Relaxed crystal structures

CeGa2 (P6/mmm), relaxed in r2SCAN:
{"group": "P6/mmm", "cell": {"a": 4.254, "c": 4.334}, "sites": [["Ce", "1a", 0, 0, 0], ["Ga", "2d", "1/3", "2/3", 0.5]]}
